Relaxed point defects in CaAu3Nb5Ta6O30 (R3)

Each is one defect in a periodic cell, named by the atoms that it adds and removes. Nearby atoms may have rearranged, and its site needn't be the most stable one. Unless it was free, the lattice is the bulk crystal's, which may come from another functional.

One interstitial Ta atom (Au9Ca3Nb15O90Ta19, charge +5), loosely relaxed in r2SCAN:
136
Lattice="-9.377 -5.4138 0 0 -10.8276 0 -3.1257 1.8046 16.4841" pbc="T T T"
O -2.339 -6.77 0.009
Nb -0.872 -5.4 0.018
O -6.252 -3.602 0.397
O -9.37 -9.02 0.479
O -3.125 -9.021 0.456
O -7.773 -12.745 1.891
O -3.795 -11.27 1.921
O -0.837 -8.481 1.944
O -6.946 -5.771 1.918
O -4.04 -3.129 1.934
O -7.12 -8.488 1.97
O -4.735 -7.33 1.955
O -0.65 -5.827 2.001
O -1.597 -1.924 1.987
Nb -9.214 -12.672 3.196
Au -6.238 -12.608 3.217
Au -7.808 -9.914 3.238
Au -4.669 -9.939 3.179
Au -1.574 -9.895 3.2
Au -9.391 -7.215 3.249
Au -3.135 -7.25 3.203
Nb -6.311 -7.111 3.197
Au -7.83 -4.504 3.242
Nb -3.206 -1.877 3.199
Au -4.674 -4.548 3.25
Au -1.568 -4.522 3.26
O -4.699 -12.509 4.543
O -8.5 -11.33 4.53
O -5.529 -8.627 4.477
O -1.556 -7.165 4.476
O -7.82 -7.096 4.539
O -2.448 -3.207 4.537
O -2.291 -0.462 4.493
O -8.698 -14.058 4.563
O -5.352 -5.949 4.553
O -6.249 -10.85 6.081
O -9.371 -5.381 6.108
O -3.132 -5.428 6.086
Ta -5.531 -9.018 6.361
Ta -1.923 -6.974 6.354
Ta -1.932 -0.263 6.377
O -7.006 -13.091 6.51
Ta -8.224 -11.004 6.523
O -10.18 -10.412 6.509
O -7.772 -9.033 6.511
O -10.173 -7.63 6.506
Ta -8.251 -7.03 6.539
Ta -5.104 -5.551 6.544
O -7.007 -4.956 6.51
Ta -8.425 -3.618 6.549
O -4.682 -3.613 6.503
Ta -2.286 -3.629 6.532
O -3.897 -10.295 6.646
O -3.862 -7.747 6.634
Ta -5.12 -1.657 6.552
O -9.38 -12.654 6.681
O -1.748 -9.042 6.655
O -6.256 -7.217 6.694
O -3.12 -1.797 6.691
O -2.154 -7.186 8.349
O -7.939 -11.091 8.384
O -5.21 -9.09 8.358
Ta -3.142 -9.027 8.367
O -8.322 -6.748 8.393
O -4.812 -5.66 8.392
O -8.744 -3.816 8.387
O -2.487 -3.817 8.395
O -5.189 -1.353 8.399
O -2.049 0.033 8.36
O -9.389 -12.642 10.039
O -6.254 -7.215 10.04
O -3.109 -1.795 10.04
O -11.118 -14.451 10.068
O -3.887 -10.284 10.103
O -3.855 -7.752 10.088
Ta -8.237 -10.992 10.274
O -10.164 -10.396 10.292
O -7.777 -9.029 10.283
O -10.155 -7.65 10.313
Ta -8.241 -7.049 10.295
Ta -5.131 -5.534 10.271
O -7.012 -4.948 10.305
Ta -8.424 -3.599 10.258
O -4.72 -3.605 10.328
Ta -2.246 -3.604 10.299
O -7.013 -2.255 10.307
Ta -5.112 -1.68 10.286
Ta -11.314 -12.397 10.368
Ta -5.506 -9.008 10.39
Ta -11.333 -5.652 10.404
O -9.385 -5.384 10.63
O -6.243 -10.835 10.676
O -3.126 -5.423 10.651
O -11.065 -12.504 12.239
O -8.354 -11.348 12.215
O -7.873 -6.958 12.224
O -5.187 -5.968 12.202
O -8.814 -3.36 12.184
O -2.537 -3.33 12.228
O -4.722 -1.502 12.216
O -5.539 -8.74 12.255
O -11.527 -5.837 12.263
Nb -9.327 -12.66 13.292
Ca -6.221 -10.816 13.425
Nb -6.253 -7.157 13.358
Ca -9.38 -5.424 13.432
Ca -3.15 -5.409 13.424
Nb -3.167 -1.846 13.388
O -10.379 -11.344 14.449
O -6.836 -8.718 14.508
O -10.904 -6.974 14.53
O -4.655 -6.936 14.549
O -7.244 -5.91 14.532
O -9.953 -3.329 14.505
O -7.75 -1.608 14.492
O -3.752 -3.31 14.558
O -4.151 -0.541 14.564
O -6.251 -10.836 16.036
O -9.377 -5.413 16.042
O -3.117 -5.401 16.04
Nb -10.47 -10.988 16.328
O -11.724 -13.077 16.399
O -8.589 -10.371 16.393
O -10.921 -9.02 16.435
Nb -7.109 -8.996 16.407
O -8.587 -7.656 16.444
Nb -10.529 -7.075 16.435
Nb -4.28 -7.064 16.444
O -11.726 -4.957 16.448
Nb -10.266 -3.578 16.377
O -7.79 -3.611 16.445
Nb -7.398 -1.673 16.395
O -4.686 -9.018 16.457
Nb -7.376 -5.582 16.46
O -5.466 -2.255 16.479
Nb -4.241 -0.164 16.46

One interstitial Nb atom (Au9Ca3Nb16O90Ta18, charge +5), loosely relaxed in r2SCAN:
136
Lattice="-9.377 -5.4138 0 0 -10.8276 0 -3.1257 1.8046 16.4841" pbc="T T T"
O -2.339 -6.771 0.01
Nb -0.873 -5.401 0.018
O -6.252 -3.602 0.395
O -9.37 -9.02 0.478
O -3.125 -9.02 0.458
O -7.771 -12.745 1.891
O -3.793 -11.271 1.923
O -0.836 -8.48 1.943
O -6.947 -5.77 1.916
O -4.041 -3.132 1.932
O -7.121 -8.488 1.97
O -4.736 -7.329 1.956
O -0.65 -5.827 2
O -1.597 -1.925 1.986
Nb -9.212 -12.673 3.195
Au -6.236 -12.607 3.218
Au -7.809 -9.914 3.238
Au -4.669 -9.94 3.178
Au -1.572 -9.895 3.197
Au -9.39 -7.215 3.249
Au -3.135 -7.249 3.201
Nb -6.315 -7.107 3.196
Au -7.831 -4.504 3.24
Nb -3.206 -1.883 3.198
Au -4.675 -4.55 3.25
Au -1.567 -4.522 3.26
O -4.697 -12.51 4.543
O -8.499 -11.331 4.529
O -5.535 -8.627 4.472
O -1.554 -7.16 4.471
O -7.82 -7.094 4.539
O -2.448 -3.208 4.538
O -2.287 -0.466 4.487
O -8.697 -14.057 4.563
O -5.354 -5.949 4.553
O -6.251 -10.851 6.079
O -9.37 -5.382 6.107
O -3.132 -5.427 6.085
Ta -1.924 -6.975 6.35
Ta -5.531 -9.018 6.356
Ta -1.932 -0.262 6.371
O -7.005 -13.091 6.512
Ta -8.226 -11.004 6.523
O -10.18 -10.411 6.507
O -7.772 -9.033 6.508
O -10.172 -7.631 6.504
Ta -8.251 -7.031 6.541
Ta -5.104 -5.55 6.545
O -7.006 -4.955 6.513
Ta -8.425 -3.617 6.55
O -4.681 -3.612 6.505
Ta -2.286 -3.628 6.534
O -3.901 -10.301 6.627
O -1.743 -9.042 6.63
O -3.866 -7.742 6.614
Ta -5.119 -1.655 6.553
O -9.381 -12.653 6.68
O -6.257 -7.218 6.694
O -3.119 -1.796 6.691
O -2.15 -7.171 8.349
O -7.939 -11.09 8.384
O -5.227 -9.095 8.359
Nb -3.144 -9.027 8.364
O -8.323 -6.749 8.394
O -4.81 -5.665 8.393
O -8.75 -3.816 8.387
O -2.485 -3.817 8.396
O -5.187 -1.349 8.4
O -2.035 0.026 8.36
O -9.39 -12.641 10.039
O -6.254 -7.216 10.04
O -3.108 -1.795 10.04
O -11.112 -14.45 10.092
O -3.889 -10.288 10.121
O -3.858 -7.747 10.108
Ta -8.237 -10.992 10.274
O -10.163 -10.394 10.294
O -7.777 -9.029 10.285
O -10.154 -7.652 10.316
Ta -8.241 -7.05 10.296
Ta -5.131 -5.534 10.273
O -7.012 -4.948 10.303
Ta -8.425 -3.599 10.257
O -4.72 -3.605 10.327
Ta -2.244 -3.604 10.301
O -7.014 -2.256 10.304
Ta -5.112 -1.681 10.287
Ta -11.314 -12.397 10.371
Ta -5.508 -9.009 10.394
Ta -11.333 -5.653 10.408
O -9.384 -5.385 10.632
O -6.244 -10.836 10.677
O -3.126 -5.422 10.651
O -11.064 -12.498 12.242
O -8.353 -11.348 12.215
O -7.873 -6.957 12.224
O -5.188 -5.967 12.202
O -8.813 -3.359 12.184
O -2.538 -3.331 12.229
O -4.723 -1.503 12.216
O -5.544 -8.741 12.259
O -11.524 -5.842 12.266
Nb -9.327 -12.659 13.291
Ca -6.222 -10.816 13.426
Nb -6.255 -7.156 13.36
Ca -9.379 -5.425 13.432
Ca -3.15 -5.408 13.425
Nb -3.168 -1.847 13.39
O -10.377 -11.343 14.45
O -6.836 -8.717 14.51
O -10.904 -6.976 14.531
O -4.654 -6.936 14.549
O -7.244 -5.91 14.533
O -9.954 -3.33 14.503
O -7.749 -1.608 14.491
O -3.752 -3.311 14.558
O -4.151 -0.541 14.563
O -6.25 -10.836 16.036
O -9.378 -5.413 16.042
O -3.116 -5.4 16.041
Nb -10.469 -10.987 16.327
O -11.725 -13.077 16.398
O -8.589 -10.371 16.395
O -10.919 -9.019 16.435
Nb -7.108 -8.997 16.409
O -8.586 -7.655 16.447
Nb -10.528 -7.076 16.436
Nb -4.28 -7.063 16.444
O -11.727 -4.957 16.447
Nb -10.267 -3.577 16.374
O -7.79 -3.612 16.445
Nb -7.398 -1.674 16.393
O -4.687 -9.018 16.457
Nb -7.377 -5.583 16.462
O -5.466 -2.256 16.478
Nb -4.241 -0.163 16.461

One interstitial Au atom (Au10Ca3Nb15O90Ta18, charge +1), loosely relaxed in r2SCAN:
136
Lattice="-9.377 -5.4138 0 0 -10.8276 0 -3.1257 1.8046 16.4841" pbc="T T T"
Nb -7.135 -5.367 0.013
Nb -0.779 -5.411 0.033
O -6.192 -3.573 0.408
O -9.352 -8.982 0.473
O -3.102 -9.035 0.459
O -7.808 -12.733 1.896
O -7.135 -8.468 1.924
O -0.841 -8.472 1.898
O -4.714 -7.33 1.931
O -3.996 -3.072 1.902
O -3.791 -11.231 1.96
O -6.871 -5.809 1.955
O -0.624 -5.826 1.986
O -1.59 -1.888 1.957
Au -6.251 -12.605 3.199
Au -7.817 -9.896 3.203
Au -4.686 -9.936 3.234
Au -1.552 -9.889 3.164
Au -9.382 -7.174 3.215
Au -3.122 -7.208 3.181
Au -7.79 -4.533 3.225
Au -4.684 -4.485 3.194
Au -1.529 -4.515 3.24
Nb -9.283 -12.763 3.258
Nb -6.209 -7.328 3.281
Nb -3.137 -1.901 3.263
O -1.538 -7.11 4.444
O -4.695 -12.508 4.502
O -8.482 -11.343 4.474
O -7.826 -7.096 4.515
O -5.376 -5.911 4.456
O -2.409 -3.214 4.522
O -2.249 -0.46 4.468
O -8.643 -14.099 4.562
O -5.543 -8.657 4.554
O -3.116 -5.422 5.966
O -6.264 -10.841 6.089
O -9.373 -5.409 6.155
O -1.858 -8.987 6.392
Ta -1.998 -7.023 6.443
O -6.85 -4.82 6.441
Ta -2.032 -0.026 6.435
O -6.997 -13.008 6.494
Ta -8.232 -11.109 6.529
O -10.192 -10.499 6.473
O -4.013 -10.428 6.504
O -7.75 -9.096 6.487
O -10.089 -7.894 6.452
O -3.992 -7.575 6.497
Ta -8.349 -7.177 6.499
Ta -5.04 -5.627 6.509
Ta -8.315 -3.665 6.54
Ta -2.309 -3.658 6.542
O -4.549 -3.602 6.493
O -9.391 -12.752 6.649
Ta -5.512 -9.019 6.586
Ta -5.031 -1.571 6.558
O -6.326 -7.184 6.672
O -3.044 -1.772 6.653
O -2.065 -6.77 8.347
O -1.715 -0.221 8.326
O -8.023 -11.068 8.408
O -5.621 -9.229 8.437
O -8.353 -6.809 8.374
O -4.842 -5.651 8.39
O -8.646 -3.832 8.382
O -2.467 -3.822 8.41
O -5.19 -1.397 8.42
O -10.777 -14.407 10.146
O -9.315 -12.583 10.141
O -6.269 -7.311 10.097
O -3.205 -1.762 10.1
Ta -11.29 -12.368 10.195
Ta -1.936 -0.209 10.182
Ta -8.278 -10.839 10.298
O -10.27 -10.426 10.343
O -3.739 -10.222 10.258
O -8.11 -8.971 10.346
Ta -5.198 -9.04 10.301
O -10.26 -7.569 10.305
O -3.868 -7.586 10.286
Ta -8.257 -7.015 10.262
Ta -5.133 -5.656 10.281
O -7.08 -5.071 10.312
O -4.645 -3.671 10.328
Ta -8.577 -3.637 10.272
Ta -2.365 -3.573 10.302
O -6.99 -2.453 10.334
Ta -5.238 -1.771 10.308
O -6.258 -10.812 10.627
O -9.402 -5.421 10.809
O -3.138 -5.416 10.761
O -5.591 -8.804 12.239
O -4.829 -1.578 12.248
O -11.127 -12.554 12.327
O -8.353 -11.293 12.254
O -7.909 -7.035 12.273
O -5.248 -5.935 12.259
O -11.628 -5.78 12.305
O -8.698 -3.339 12.275
O -2.51 -3.302 12.276
Au -11.761 -14.557 12.671
Nb -9.295 -12.648 13.311
Nb -6.273 -7.255 13.274
Nb -3.211 -1.836 13.345
Ca -6.256 -10.8 13.412
Ca -9.299 -5.434 13.431
Ca -3.153 -5.402 13.392
O -10.349 -11.328 14.486
O -10.898 -6.964 14.505
O -4.614 -7.009 14.505
O -7.222 -5.938 14.529
O -7.712 -1.549 14.524
O -4.186 -0.507 14.55
O -6.82 -8.728 14.561
O -9.797 -3.273 14.637
O -3.761 -3.276 14.56
O -3.088 -5.411 15.979
O -6.276 -10.827 16.097
O -9.344 -5.369 16.052
O -11.704 -13.072 16.416
Nb -10.461 -10.969 16.369
O -8.669 -10.225 16.42
O -11.008 -8.986 16.437
O -8.584 -7.598 16.439
Nb -4.274 -7.062 16.376
Nb -10.538 -7 16.389
Nb -7.331 -5.618 16.423
O -11.695 -4.976 16.42
Nb -7.329 -1.747 16.413
Nb -4.257 -0.158 16.446
Nb -7.142 -8.998 16.466
O -4.624 -9.022 16.452
O -5.397 -5.017 16.458
O -7.638 -3.634 16.464
O -5.39 -2.239 16.482

O in place of one Ca atom (Au9Ca2Nb15O91Ta18, charge -2), loosely relaxed in r2SCAN:
135
Lattice="-9.377 -5.4138 0 0 -10.8276 0 -3.1257 1.8046 16.4841" pbc="T T T"
O -7.843 -10.75 0.027
O -2.194 -6.828 0.03
Nb -0.687 -5.382 -0.001
Nb -7.24 -5.301 0.01
O -2.169 -3.95 0.008
O -8.73 -14.968 0.092
O -9.272 -8.952 0.368
O -6.187 -3.56 0.405
O -3.09 -8.986 0.558
O -7.094 -8.456 1.844
O -7.809 -12.732 1.895
O -3.976 -3.061 1.91
O -1.547 -1.882 1.899
O -3.792 -11.225 1.986
O -0.866 -8.458 1.984
O -4.649 -7.241 2.004
O -6.967 -5.769 2.026
O -0.599 -5.77 2.008
Au -7.785 -9.867 3.143
Au -6.25 -12.624 3.182
Au -4.697 -9.916 3.24
Au -1.569 -9.886 3.243
Nb -6.221 -7.319 3.214
Au -9.37 -7.207 3.2
Au -4.697 -4.468 3.192
Nb -3.031 -1.83 3.218
Nb -9.284 -12.711 3.253
Au -3.087 -7.143 3.265
Au -7.818 -4.48 3.308
Au -1.552 -4.49 3.251
O -4.686 -12.492 4.462
O -8.462 -11.268 4.47
O -7.814 -7.084 4.492
O -1.505 -7.062 4.515
O -5.39 -5.896 4.47
O -2.47 -3.222 4.538
O -2.243 -0.501 4.503
O -8.699 -14.028 4.589
O -5.556 -8.629 4.552
O -6.241 -10.826 6.076
O -9.395 -5.428 6.083
O -3.135 -5.417 6.082
O -4.779 -3.645 6.425
Ta -5.168 -1.702 6.446
O -7.043 -13.122 6.476
Ta -8.226 -10.959 6.504
O -10.174 -10.371 6.482
O -3.851 -10.327 6.475
O -7.906 -9.023 6.457
O -1.528 -9.031 6.492
O -10.183 -7.652 6.486
O -3.884 -7.672 6.47
Ta -8.24 -7.049 6.517
Ta -1.979 -7.047 6.516
Ta -5.124 -5.602 6.481
O -7.078 -5.01 6.5
Ta -2.256 -3.628 6.527
Ta -5.326 -9.057 6.555
Ta -8.556 -3.64 6.593
Ta -1.977 -0.19 6.557
O -9.368 -12.615 6.694
O -6.252 -7.254 6.659
O -3.166 -1.823 6.661
O -5.223 -1.357 8.317
O -7.977 -11.048 8.369
O -5.608 -9.235 8.396
O -8.328 -6.819 8.387
O -2.074 -6.811 8.383
O -4.878 -5.677 8.36
O -8.761 -3.831 8.427
O -2.546 -3.837 8.37
O -1.765 -0.268 8.413
O -9.409 -12.644 10.042
O -3.199 -1.863 10.048
O -6.253 -7.248 10.052
Ta -5.203 -5.521 10.243
O -4.857 -3.617 10.242
Ta -5.206 -1.657 10.187
Ta -8.27 -10.998 10.279
O -10.202 -10.402 10.299
O -3.91 -10.418 10.297
O -7.976 -9.041 10.315
Ta -5.307 -9.031 10.304
O -3.832 -7.797 10.317
O -10.224 -7.686 10.335
Ta -8.271 -7.11 10.293
Ta -2.001 -7.086 10.287
O -7.1 -4.977 10.334
Ta -2.267 -3.65 10.257
O -7.093 -2.253 10.261
Ta -2.002 -0.226 10.347
O -10.909 -14.483 10.374
Ta -8.593 -3.652 10.355
O -6.28 -10.811 10.645
O -3.188 -5.455 10.594
O -9.41 -5.477 10.677
O -8.372 -11.3 12.24
O -5.61 -8.789 12.243
O -7.831 -7.059 12.216
O -11.683 -6.04 12.237
O -5.205 -5.925 12.216
O -2.695 -3.466 12.179
O -4.991 -1.649 12.214
O -11.027 -12.375 12.259
O -8.735 -3.264 12.258
Nb -3.356 -1.905 13.171
Nb -9.382 -12.663 13.318
Ca -6.329 -10.787 13.344
Nb -6.282 -7.188 13.255
Ca -3.124 -5.449 13.413
O -10.967 -7.467 14.359
O -10.09 -6.291 14.417
O -10.363 -11.232 14.532
O -6.839 -8.704 14.535
O -4.553 -7.01 14.523
O -3.787 -3.357 14.543
O -7.748 -1.51 14.541
O -4.178 -0.531 14.46
O -7.073 -5.935 14.583
O -9.987 -3.133 14.669
O -12.401 -10.83 16.08
O -6.266 -10.827 16.059
Nb -10.424 -6.883 16.26
O -11.704 -4.984 16.336
Nb -4.258 -0.203 16.344
Nb -10.351 -10.835 16.393
O -8.592 -10.138 16.439
O -4.778 -9.01 16.441
Nb -7.001 -8.944 16.429
O -8.506 -7.519 16.427
Nb -4.305 -6.984 16.398
Nb -7.313 -5.58 16.401
O -9.261 -5.187 16.365
O -7.432 -3.59 16.387
Nb -7.315 -1.74 16.407

O in place of one Ca atom (Au9Ca2Nb15O91Ta18, charge -4), loosely relaxed in r2SCAN:
135
Lattice="-9.377 -5.4138 0 0 -10.8276 0 -3.1257 1.8046 16.4841" pbc="T T T"
O -7.81 -10.825 0.002
O -3.124 -9.022 0.444
O -6.25 -3.593 0.446
O -9.385 -9.013 0.459
O -7.841 -12.758 1.949
O -3.798 -11.24 1.926
O -4.702 -7.326 1.944
O -6.931 -5.82 1.934
O -0.675 -5.827 1.949
O -4.003 -3.079 1.939
O -1.586 -1.921 1.937
O -7.127 -8.507 1.952
O -0.88 -8.505 1.957
Nb -9.374 -12.626 3.24
Au -6.266 -12.641 3.217
Au -7.814 -9.921 3.228
Au -4.689 -9.94 3.21
Au -1.562 -9.923 3.235
Au -9.39 -7.224 3.217
Nb -6.25 -7.211 3.224
Au -3.137 -7.226 3.225
Au -7.816 -4.526 3.221
Au -4.684 -4.503 3.215
Au -1.572 -4.528 3.222
Nb -3.115 -1.79 3.251
O -8.697 -14.064 4.523
O -4.701 -12.525 4.503
O -8.492 -11.327 4.526
O -5.563 -8.648 4.513
O -7.829 -7.108 4.513
O -1.58 -7.114 4.523
O -5.357 -5.906 4.521
O -2.44 -3.233 4.522
O -2.231 -0.502 4.533
O -6.247 -10.832 6.075
O -9.374 -5.419 6.096
O -3.122 -5.418 6.086
O -7.019 -13.091 6.472
Ta -8.221 -10.984 6.531
O -10.153 -10.368 6.49
O -3.903 -10.376 6.478
O -7.842 -9.032 6.475
Ta -5.373 -9.039 6.516
O -1.591 -9.032 6.495
O -10.148 -7.68 6.488
O -3.89 -7.683 6.479
Ta -8.244 -7.061 6.53
Ta -1.995 -7.059 6.527
Ta -5.101 -5.567 6.517
O -7.027 -4.956 6.491
Ta -8.499 -3.623 6.526
O -4.718 -3.616 6.476
Ta -2.249 -3.626 6.524
Ta -5.121 -1.639 6.53
Ta -1.972 -0.157 6.548
O -9.377 -12.633 6.667
O -6.246 -7.221 6.66
O -3.126 -1.812 6.663
O -7.947 -11.077 8.379
O -5.606 -9.227 8.369
O -8.296 -6.796 8.382
O -2.064 -6.77 8.386
O -4.823 -5.662 8.379
O -8.723 -3.78 8.382
O -2.484 -3.808 8.384
O -5.189 -1.36 8.375
O -1.737 -0.257 8.396
O -9.381 -12.617 10.028
O -6.242 -7.222 10.022
O -3.137 -1.812 10.034
O -10.987 -14.431 10.334
Ta -8.256 -10.954 10.294
O -3.898 -10.352 10.278
O -10.148 -10.335 10.297
O -7.856 -9.021 10.275
Ta -5.359 -9.024 10.285
O -10.154 -7.671 10.335
O -3.892 -7.676 10.3
Ta -1.989 -7.08 10.29
Ta -8.248 -7.05 10.313
Ta -5.117 -5.573 10.281
O -7.023 -4.968 10.324
Ta -8.485 -3.615 10.304
O -4.74 -3.626 10.301
Ta -2.235 -3.598 10.287
O -7.009 -2.284 10.268
Ta -5.126 -1.674 10.294
Ta -1.987 -0.145 10.327
O -6.253 -10.83 10.648
O -9.377 -5.403 10.579
O -3.12 -5.412 10.657
O -11.022 -12.353 12.237
O -8.339 -11.258 12.231
O -5.592 -8.797 12.225
O -7.782 -7.081 12.189
O -11.623 -5.963 12.198
O -5.189 -5.935 12.234
O -2.547 -3.369 12.233
O -8.72 -3.18 12.173
O -4.838 -1.591 12.234
Nb -9.365 -12.645 13.296
Ca -6.258 -10.819 13.344
Nb -6.259 -7.216 13.298
Nb -3.131 -1.803 13.299
Ca -3.128 -5.413 13.39
O -9.364 -5.405 13.47
O -10.411 -11.263 14.516
O -6.811 -8.766 14.52
O -4.57 -7.002 14.525
O -3.787 -3.378 14.521
O -7.763 -1.509 14.523
O -4.19 -0.531 14.513
O -11.025 -7.066 14.578
O -7.144 -5.99 14.562
O -9.974 -3.192 14.559
O -6.253 -10.821 16.073
O -9.375 -5.407 16.125
O -3.128 -5.412 16.091
Nb -10.496 -10.982 16.403
O -8.597 -10.362 16.448
Nb -7.121 -8.985 16.418
O -8.594 -7.669 16.411
Nb -4.277 -7.067 16.418
Nb -10.536 -7.033 16.382
Nb -7.382 -5.58 16.374
O -11.729 -4.967 16.412
Nb -10.231 -3.589 16.38
O -7.795 -3.589 16.413
Nb -3.996 -3.583 16.418
O -5.471 -2.241 16.449
Nb -7.414 -1.642 16.424
Nb -4.245 -0.174 16.409
O -11.722 -13.075 16.457
O -4.667 -9.027 16.459
O -5.466 -4.954 16.474

O in place of one Ta atom (Au9Ca3Nb15O91Ta17, charge -3), loosely relaxed in r2SCAN:
135
Lattice="-9.377 -5.4138 0 0 -10.8276 0 -3.1257 1.8046 16.4841" pbc="T T T"
O -9.359 -9.034 0.361
O -6.243 -3.641 0.439
O -3.12 -9.036 0.481
O -7.841 -12.762 1.916
O -7.144 -8.483 1.865
O -0.882 -8.463 1.926
O -6.957 -5.837 1.905
O -0.652 -5.833 1.907
O -3.977 -3.118 1.911
O -1.566 -1.922 1.89
O -3.776 -11.262 1.96
O -4.754 -7.36 1.984
Au -7.825 -9.892 3.145
Au -6.256 -12.624 3.171
Au -4.692 -9.946 3.215
Au -1.551 -9.906 3.186
Au -9.403 -7.209 3.207
Nb -6.347 -7.189 3.229
Au -3.15 -7.24 3.22
Au -7.814 -4.541 3.196
Au -4.682 -4.525 3.181
Au -1.543 -4.547 3.197
Nb -3.139 -1.938 3.217
Nb -9.286 -12.728 3.342
O -8.525 -11.306 4.388
O -4.681 -12.54 4.462
O -5.604 -8.626 4.47
O -7.882 -7.094 4.547
O -1.565 -7.135 4.463
O -5.418 -5.904 4.47
O -2.388 -3.24 4.5
O -2.213 -0.504 4.47
O -8.61 -14.115 4.571
O -3.12 -5.437 5.988
O -6.271 -10.845 6.057
O -9.377 -5.378 6.176
O -4.016 -10.428 6.429
O -1.857 -8.979 6.42
Ta -2.034 -0.017 6.449
O -6.981 -13.039 6.492
O -10.232 -10.513 6.511
O -7.735 -9.066 6.524
Ta -5.519 -9.016 6.497
O -10.089 -7.886 6.462
O -3.996 -7.569 6.488
Ta -8.353 -7.172 6.529
Ta -5.051 -5.628 6.516
O -6.87 -4.82 6.53
Ta -2.318 -3.663 6.537
O -4.546 -3.608 6.46
Ta -5.044 -1.569 6.52
O -9.394 -12.761 6.574
O -6.325 -7.178 6.649
Ta -1.98 -7.007 6.553
Ta -8.34 -3.651 6.629
O -3.05 -1.773 6.632
Ta -8.217 -11.104 6.693
O -8.354 -6.679 8.348
O -1.758 -0.191 8.329
O -8.012 -11.179 8.403
O -5.579 -9.222 8.365
O -1.962 -6.878 8.439
O -4.813 -5.647 8.375
O -2.445 -3.813 8.391
O -5.158 -1.392 8.372
O -8.679 -3.658 8.486
O -6.286 -7.253 10.027
O -3.151 -1.785 10.034
O -7.923 -8.862 10.096
Ta -8.237 -6.844 10.25
Ta -1.977 -0.187 10.233
O -11.281 -14.508 10.279
O -3.976 -10.436 10.261
O -10 -10.069 10.256
Ta -5.483 -9.116 10.279
O -10.205 -7.466 10.31
Ta -5.009 -5.632 10.289
O -6.991 -5.058 10.322
Ta -2.303 -3.542 10.295
O -6.797 -2.417 10.315
Ta -5.117 -1.506 10.306
O -4.011 -7.612 10.363
Ta -2.034 -7.235 10.36
O -4.556 -3.674 10.356
Ta -8.271 -3.494 10.401
O -2.98 -5.437 10.597
O -9.456 -12.762 10.715
O -9.396 -5.236 10.684
O -6.263 -10.814 10.822
O -8.822 -9.64 10.946
O -7.908 -6.952 12.235
O -11.508 -5.911 12.243
O -11.299 -12.456 12.348
O -5.66 -8.724 12.25
O -5.201 -5.898 12.26
O -2.46 -3.356 12.274
O -4.746 -1.628 12.268
O -8.428 -3.483 12.383
O -8.45 -11.163 12.687
Nb -9.398 -12.633 12.955
Ca -6.274 -10.813 13.272
Nb -6.266 -7.197 13.28
Nb -3.114 -1.816 13.304
Ca -9.378 -5.417 13.37
Ca -3.143 -5.391 13.448
O -10.383 -11.432 14.511
O -6.841 -8.711 14.541
O -10.859 -6.998 14.529
O -4.666 -6.961 14.543
O -7.288 -5.951 14.548
O -10.047 -3.349 14.452
O -7.749 -1.806 14.492
O -4.117 -0.51 14.521
O -3.71 -3.3 14.578
O -6.183 -10.877 16.002
O -9.439 -5.477 16.036
O -3.13 -5.361 16.031
Nb -10.499 -11.093 16.333
Nb -10.183 -3.585 16.289
Nb -7.449 -1.645 16.278
O -11.704 -13.014 16.435
O -8.5 -10.495 16.387
O -10.71 -9.1 16.389
Nb -7.013 -9.061 16.427
O -4.757 -8.988 16.437
Nb -10.482 -7.235 16.402
Nb -4.284 -7.002 16.434
Nb -7.449 -5.654 16.446
O -5.507 -5.043 16.447
O -11.782 -4.792 16.402
O -5.586 -2.382 16.438
Nb -4.145 -0.099 16.398
O -8.506 -7.663 16.47
O -7.924 -3.681 16.471
Nb -4.13 -3.587 16.477
